Relaxed point defects in ReSTe (F-43m)

Each is one defect in a periodic cell, named by the atoms that it adds and removes. Nearby atoms may have rearranged, and its site needn't be the most stable one. Unless it was free, the lattice is the bulk crystal's, which may come from another functional.

One Re vacancy (Re31S32Te32, charge -5), relaxed in r2SCAN+rVV10:
95
Lattice="-10.078 0 10.078 0 10.078 10.078 -10.078 10.078 0" pbc="T T T"
Te -1.295 1.27 1.269
Te -3.767 3.75 1.255
Te -6.323 6.309 1.253
Te -8.809 8.781 1.267
S -6.356 3.728 3.721
Te -1.291 3.742 3.744
S -3.735 6.337 3.719
S -11.408 8.75 3.747
Te -6.331 8.782 3.744
S -8.776 11.375 3.715
Te -3.77 1.256 3.754
Te -8.824 6.31 3.753
Re -4.062 4.042 4.042
Re -6.028 6.018 4.048
Re -9.105 9.081 4.048
Re -11.071 11.052 4.047
Re -6.034 4.043 6.015
Re -4.065 6.012 6.012
Re -11.058 9.096 6.028
Re -9.092 11.063 6.007
Te -6.323 1.255 6.306
S -3.737 3.72 6.34
Te -8.822 3.752 6.308
Te -11.269 6.328 6.33
S -6.357 6.338 6.342
Te -1.282 6.312 6.307
S -8.771 8.774 6.339
Te -3.771 8.791 6.306
Te -13.832 8.918 6.322
Te -6.315 11.332 6.312
S -11.382 11.383 6.337
Te -8.822 13.841 6.31
S -11.41 3.755 8.745
S -16.406 8.749 8.745
Te -6.322 13.832 8.75
S -8.769 16.422 8.748
Te -8.807 1.27 8.782
Te -6.331 3.742 8.785
S -8.766 6.333 8.768
Te -3.769 6.312 8.793
Te -11.375 8.781 8.778
S -6.354 8.77 8.761
Te -1.291 8.787 8.787
S -13.817 11.382 8.771
Te -8.796 11.361 8.774
S -3.734 11.38 8.751
S -11.393 13.811 8.762
Te -13.823 6.33 8.881
Re -9.105 4.043 9.08
Re -11.055 6.034 9.098
Re -14.126 9.095 9.095
Re -4.061 9.078 9.083
Re -16.106 11.051 9.082
Re -6.027 11.059 9.08
Re -9.098 14.127 9.075
Re -11.076 16.101 9.078
Re -11.073 4.044 11.05
Re -16.105 9.08 11.049
Re -4.061 11.047 11.047
Re -9.115 16.098 11.04
Re -9.096 6.01 11.057
Re -6.031 9.08 11.053
Re -14.147 11.063 11.062
Re -11.078 14.126 11.057
Te -6.322 6.314 11.332
Te -13.845 13.842 11.333
S -8.777 3.72 11.378
S -11.385 6.333 11.388
S -13.815 8.774 11.383
Te -8.801 8.78 11.354
S -3.737 8.754 11.387
S -16.439 11.374 11.377
Te -11.379 11.361 11.359
S -6.348 11.376 11.377
S -8.78 13.815 11.374
S -11.407 16.421 11.385
Te -8.824 6.314 13.832
S -11.394 8.77 13.801
Te -6.32 8.751 13.834
Te -13.844 11.332 13.839
S -8.778 11.376 13.807
S -16.467 13.768 13.765
Te -11.404 13.833 13.834
S -13.887 16.341 13.844
Re -9.102 9.08 14.124
Re -11.074 11.059 14.127
Re -14.162 14.067 14.075
Re -16.165 16.072 14.068
Re -11.072 9.079 16.094
Re -9.108 11.047 16.094
Re -16.157 14.069 16.07
S -16.397 16.341 16.348
S -8.768 8.754 16.419
S -11.405 11.381 16.421
S -13.883 13.822 16.353

Te in place of one S atom (Re32S31Te33, charge -2), relaxed in r2SCAN+rVV10:
96
Lattice="-10.078 0 10.078 0 10.078 10.078 -10.078 10.078 0" pbc="T T T"
Te -1.28 1.281 1.275
Te -3.759 3.759 1.283
Te -6.323 6.297 1.279
Te -8.804 8.782 1.27
S -6.343 3.734 3.729
S -3.729 6.346 3.725
S -11.397 8.759 3.727
S -8.78 11.349 3.712
Te -3.754 1.289 3.756
Te -1.245 3.75 3.751
Te -8.796 6.299 3.754
Te -6.316 8.789 3.756
Re -4.054 4.056 4.046
Re -11.064 11.052 4.049
Re -6.021 6.021 4.052
Re -9.108 9.058 4.062
Re -6.027 4.055 6.018
Re -4.054 6.023 6.019
Re -11.065 9.085 6.022
Re -9.089 11.053 6.013
Te -6.32 1.288 6.316
S -3.727 3.733 6.346
Te -8.79 3.757 6.31
Te -11.356 6.316 6.315
S -6.348 6.345 6.344
Te -1.281 6.32 6.318
Te -13.837 8.797 6.314
S -8.77 8.762 6.349
Te -3.76 8.797 6.315
S -11.38 11.38 6.34
Te -6.317 11.365 6.335
Te -8.789 13.827 6.297
Te -8.799 1.281 8.79
S -11.393 3.738 8.759
Te -6.321 3.749 8.821
Te -13.835 6.316 8.797
S -8.767 6.345 8.763
Te -3.757 6.319 8.792
S -16.425 8.757 8.753
Te -11.357 8.795 8.795
S -6.348 8.776 8.77
Te -1.279 8.795 8.795
S -13.813 11.38 8.771
Te -8.798 11.364 8.789
S -3.734 11.388 8.768
S -11.389 13.808 8.764
Te -6.322 13.841 8.815
S -8.768 16.417 8.766
Re -9.104 4.059 9.077
Re -11.063 6.028 9.087
Re -14.13 9.084 9.087
Re -4.055 9.095 9.091
Re -16.104 11.05 9.084
Re -6.024 11.069 9.098
Re -9.093 14.13 9.096
Re -11.062 16.098 9.091
Re -11.068 4.058 11.049
Re -16.091 9.059 11.042
Re -9.093 6.025 11.056
Re -6.021 9.103 11.059
Re -14.142 11.054 11.061
Re -4.056 11.071 11.061
Re -11.06 14.131 11.061
Re -9.096 16.094 11.06
S -8.772 3.728 11.372
S -11.384 6.346 11.384
Te -6.318 6.328 11.362
S -13.804 8.765 11.382
Te -8.798 8.794 11.353
S -3.731 8.776 11.385
S -16.445 11.344 11.366
Te -11.366 11.364 11.354
S -6.346 11.393 11.388
Te -13.857 13.827 11.363
S -8.772 13.808 11.383
S -11.389 16.418 11.386
Te -16.661 13.67 13.589
Te -8.792 6.327 13.832
S -11.385 8.775 13.803
Te -6.315 8.82 13.837
Te -13.823 11.365 13.835
S -8.769 11.391 13.802
Te -11.343 13.84 13.831
S -13.798 16.429 13.806
Re -9.095 9.102 14.129
Re -11.057 11.068 14.126
Re -14.08 14.142 14.143
Re -16.093 16.15 14.139
Re -11.061 9.095 16.096
Re -9.094 11.07 16.093
Re -14.128 16.111 16.104
Re -16.089 14.141 16.15
S -8.768 8.776 16.419
S -11.387 11.388 16.416
S -13.801 13.816 16.43
S -16.427 16.43 16.434

Te in place of one S atom (Re32S31Te33, charge -1, atomic moments summing to 0.8 μB), relaxed in r2SCAN+rVV10:
96
Lattice="-10.078 0 10.078 0 10.078 10.078 -10.078 10.078 0" pbc="T T T"
Te -1.283 1.28 1.276
Te -3.762 3.758 1.281
Te -6.321 6.302 1.279
Te -8.801 8.783 1.274
S -6.344 3.734 3.728
S -3.728 6.345 3.728
S -11.397 8.76 3.729
S -8.786 11.349 3.715
Te -3.759 1.285 3.757
Te -1.263 3.751 3.753
Te -8.797 6.302 3.756
Te -6.32 8.79 3.753
Re -4.053 4.054 4.051
Re -6.021 6.022 4.053
Re -9.105 9.065 4.058
Re -11.068 11.052 4.052
Re -6.023 4.054 6.019
Re -4.053 6.024 6.021
Re -11.065 9.085 6.022
Re -9.092 11.054 6.017
Te -6.319 1.285 6.311
S -3.727 3.734 6.347
Te -8.793 3.758 6.308
Te -11.358 6.317 6.315
S -6.346 6.344 6.345
Te -1.28 6.32 6.318
Te -13.838 8.795 6.314
S -8.771 8.764 6.348
Te -3.76 8.797 6.316
S -11.383 11.379 6.343
Te -6.317 11.36 6.339
Te -8.793 13.828 6.318
Te -8.799 1.279 8.787
S -11.396 3.737 8.758
Te -6.32 3.75 8.804
Te -13.837 6.315 8.796
S -8.771 6.345 8.763
Te -3.758 6.32 8.794
S -16.423 8.757 8.753
Te -11.359 8.794 8.795
S -6.349 8.776 8.77
Te -1.28 8.795 8.794
S -13.81 11.377 8.768
Te -8.799 11.359 8.795
S -3.735 11.386 8.769
S -11.388 13.809 8.766
Te -6.32 13.838 8.819
S -8.769 16.416 8.768
Re -9.104 4.056 9.074
Re -11.065 6.026 9.087
Re -14.13 9.084 9.087
Re -4.056 9.094 9.093
Re -16.101 11.05 9.078
Re -6.025 11.067 9.1
Re -9.094 14.128 9.098
Re -11.062 16.099 9.092
Re -16.096 9.065 11.046
Re -11.071 4.055 11.051
Re -9.094 6.024 11.055
Re -6.023 9.101 11.061
Re -14.139 11.055 11.059
Re -4.056 11.067 11.062
Re -11.058 14.129 11.061
Re -9.095 16.096 11.061
S -8.782 3.725 11.362
S -11.386 6.344 11.382
Te -6.319 6.338 11.36
S -13.805 8.766 11.381
Te -8.798 8.797 11.354
S -3.731 8.774 11.386
S -16.442 11.345 11.358
Te -11.362 11.361 11.354
S -6.347 11.391 11.389
Te -13.838 13.828 11.36
S -8.769 13.807 11.386
S -11.388 16.417 11.386
Te -16.647 13.66 13.607
Te -8.795 6.337 13.832
S -11.385 8.775 13.803
Te -6.316 8.819 13.837
Te -13.82 11.36 13.834
S -8.768 11.389 13.803
Te -11.34 13.839 13.833
S -13.8 16.427 13.807
Re -9.094 9.101 14.128
Re -11.057 11.066 14.127
Re -14.087 14.137 14.138
Re -16.095 16.146 14.138
Re -11.061 9.094 16.096
Re -9.093 11.068 16.094
Re -16.095 14.135 16.145
Re -14.131 16.107 16.103
S -8.768 8.775 16.419
S -11.386 11.386 16.417
S -13.802 13.814 16.429
S -16.427 16.427 16.432

One interstitial Re atom (Re33S32Te32, charge -3), relaxed in r2SCAN+rVV10:
97
Lattice="-10.078 0 10.078 0 10.078 10.078 -10.078 10.078 0" pbc="T T T"
Te -1.281 1.275 1.281
Te -3.766 3.758 1.28
Te -6.34 6.332 1.267
Te -8.785 8.773 1.26
S -6.351 3.729 3.733
S -3.733 6.34 3.733
S -11.392 8.771 3.732
S -8.774 11.382 3.733
Te -3.765 1.276 3.765
Te -1.28 3.758 3.765
Te -8.798 6.321 3.778
Te -6.327 8.788 3.78
Re -4.058 4.048 4.058
Re -6.026 6.021 4.057
Re -9.098 9.089 4.054
Re -11.066 11.061 4.057
Re -6.027 4.047 6.027
Re -4.057 6.021 6.027
Re -11.07 9.089 6.026
Re -9.098 11.063 6.026
Te -6.339 1.258 6.339
Te -8.798 3.77 6.326
Te -11.348 6.321 6.326
S -6.348 6.338 6.349
Te -1.266 6.332 6.341
Te -13.866 8.775 6.339
S -8.779 8.773 6.346
Te -3.78 8.788 6.327
Te -6.325 11.34 6.325
S -11.391 11.382 6.35
Te -8.784 13.853 6.341
S -3.733 3.729 6.351
Te -8.784 1.258 8.784
S -11.391 3.729 8.772
Te -6.326 3.769 8.798
Te -13.857 6.333 8.783
S -8.776 6.338 8.775
Te -3.776 6.322 8.797
S -16.394 8.801 8.809
Te -11.345 8.788 8.798
S -6.346 8.773 8.777
Te -1.259 8.773 8.785
Te -8.798 11.34 8.798
S -13.786 11.405 8.784
S -3.733 11.382 8.774
S -11.415 13.781 8.782
Te -6.34 13.852 8.784
S -8.807 16.388 8.808
Re -9.097 4.048 9.096
Re -11.067 6.021 9.097
Re -14.087 9.117 9.129
Re -4.054 9.089 9.098
Re -16.074 11.105 9.127
Re -6.026 11.062 9.097
Re -9.125 14.08 9.126
Re -11.111 16.068 9.126
Re -11.066 4.048 11.066
Re -9.098 6.021 11.067
Re -16.073 9.117 11.115
Re -6.026 9.089 11.069
Re -14.119 11.076 11.083
Re -4.057 11.061 11.066
Re -11.082 14.109 11.083
Re -9.125 16.068 11.112
Te -6.326 6.321 11.347
Te -8.798 8.788 11.343
S -8.773 3.729 11.391
S -11.391 6.339 11.391
S -13.784 8.779 11.419
S -3.732 8.77 11.392
S -16.418 11.404 11.416
Te -11.36 11.354 11.36
S -6.35 11.381 11.391
Te -13.842 13.833 11.36
S -8.782 13.78 11.416
S -11.414 16.407 11.415
S -11.419 8.78 13.783
Te -13.841 11.355 13.841
S -8.785 11.406 13.785
S -16.42 13.781 13.787
Te -11.36 13.833 13.842
S -13.787 16.408 13.787
Te -8.783 6.334 13.856
Te -6.339 8.775 13.863
Re -9.129 9.118 14.086
Re -11.083 11.076 14.119
Re -14.119 14.109 14.119
Re -16.076 16.069 14.09
Re -11.115 9.118 16.073
Re -9.127 11.106 16.074
Re -16.076 14.081 16.076
Re -14.09 16.069 16.076
S -8.809 8.802 16.391
S -11.416 11.405 16.418
S -13.787 13.782 16.42
S -16.396 16.389 16.394
Re -17.641 17.637 17.639

One S vacancy (Re32S31Te32, charge -4), relaxed in r2SCAN+rVV10:
95
Lattice="-10.078 0 10.078 0 10.078 10.078 -10.078 10.078 0" pbc="T T T"
Te -1.275 1.282 1.273
Te -3.756 3.754 1.268
Te -6.323 6.317 1.266
Te -8.799 8.792 1.272
S -6.351 3.728 3.72
Te -8.805 6.316 3.748
S -3.733 6.341 3.721
S -11.392 8.768 3.722
S -8.759 11.389 3.72
Te -3.753 1.276 3.752
Te -1.271 3.758 3.755
Te -6.319 8.795 3.753
Re -4.057 4.048 4.045
Re -6.026 6.021 4.045
Re -9.094 9.093 4.039
Re -11.055 11.065 4.04
Re -6.026 4.049 6.015
Re -4.056 6.022 6.014
Re -11.063 9.09 6.015
Re -9.086 11.072 6.004
Te -8.734 13.834 6.247
Te -6.318 1.276 6.319
S -3.732 3.731 6.339
Te -8.804 3.755 6.316
Te -11.363 6.315 6.308
S -6.35 6.341 6.338
Te -1.277 6.32 6.309
Te -13.846 8.795 6.307
S -8.768 8.781 6.335
Te -3.764 8.797 6.305
S -11.381 11.384 6.333
Te -6.323 11.421 6.258
Te -8.799 1.282 8.796
S -11.389 3.732 8.761
Te -6.316 3.759 8.8
Te -13.843 6.317 8.79
S -8.769 6.341 8.773
Te -3.761 6.319 8.794
S -16.427 8.771 8.761
Te -11.362 8.795 8.788
S -6.351 8.774 8.759
Te -1.282 8.795 8.789
S -13.816 11.385 8.77
Te -8.779 11.385 8.763
S -3.735 11.387 8.752
S -11.387 13.812 8.761
Te -6.323 13.84 8.801
S -8.771 16.422 8.751
Re -9.093 4.049 9.094
Re -11.063 6.021 9.087
Re -14.135 9.09 9.088
Re -4.058 9.093 9.082
Re -16.108 11.066 9.095
Re -6.022 11.066 9.08
Re -9.093 14.135 9.081
Re -11.065 16.104 9.083
Re -11.055 4.048 11.057
Re -9.086 6.014 11.064
Re -16.109 9.094 11.058
Re -6.024 9.092 11.051
Re -14.144 11.073 11.066
Re -4.057 11.064 11.052
Re -11.066 14.133 11.056
Re -9.096 16.101 11.053
S -8.759 3.731 11.39
S -11.376 6.34 11.382
Te -6.323 6.264 11.408
S -13.814 8.783 11.385
Te -8.778 8.775 11.371
S -3.734 8.764 11.377
S -16.427 11.392 11.392
Te -11.383 11.384 11.37
S -6.347 11.374 11.366
Te -13.902 13.836 11.415
S -8.779 13.809 11.367
S -11.397 16.42 11.377
Te -8.739 6.266 13.825
S -11.389 8.775 13.799
Te -6.315 8.806 13.833
Te -13.888 11.42 13.827
S -8.782 11.373 13.801
Te -11.347 13.84 13.826
S -13.812 16.422 13.781
Re -9.096 9.092 14.125
Re -11.068 11.067 14.126
Re -14.099 14.144 14.137
Re -16.092 16.129 14.134
Re -11.065 9.094 16.092
Re -9.096 11.065 16.093
Re -16.089 14.143 16.129
Re -14.136 16.103 16.093
S -8.771 8.764 16.416
S -11.396 11.388 16.413
S -13.809 13.791 16.42
S -16.453 16.416 16.413
